Relaxed structures: bilayer TaSe3

The layers stand free in vacuum.

One layer alone (12 Se and 4 Ta atoms), relaxed in r2SCAN+rVV10:
16
Lattice="3.5093 0 0 0 12.18 0 0 0 29.16" pbc="T T F"
Se 2.632 8.122 15.212
Se 2.632 10.689 15.651
Se 2.632 1.04 16.375
Ta 0.877 9.109 16.864
Se 0.877 6.396 17.27
Se 2.632 3.72 17.378
Ta 0.877 1.898 18.147
Se 0.877 11.291 18.541
Se 2.632 8.624 18.799
Ta 2.632 5.837 19.193
Se 0.877 4.015 19.963
Se 2.632 1.339 20.071
Ta 2.632 10.805 20.476
Se 0.877 6.695 20.966
Se 0.877 9.226 21.689
Se 0.877 11.793 22.129
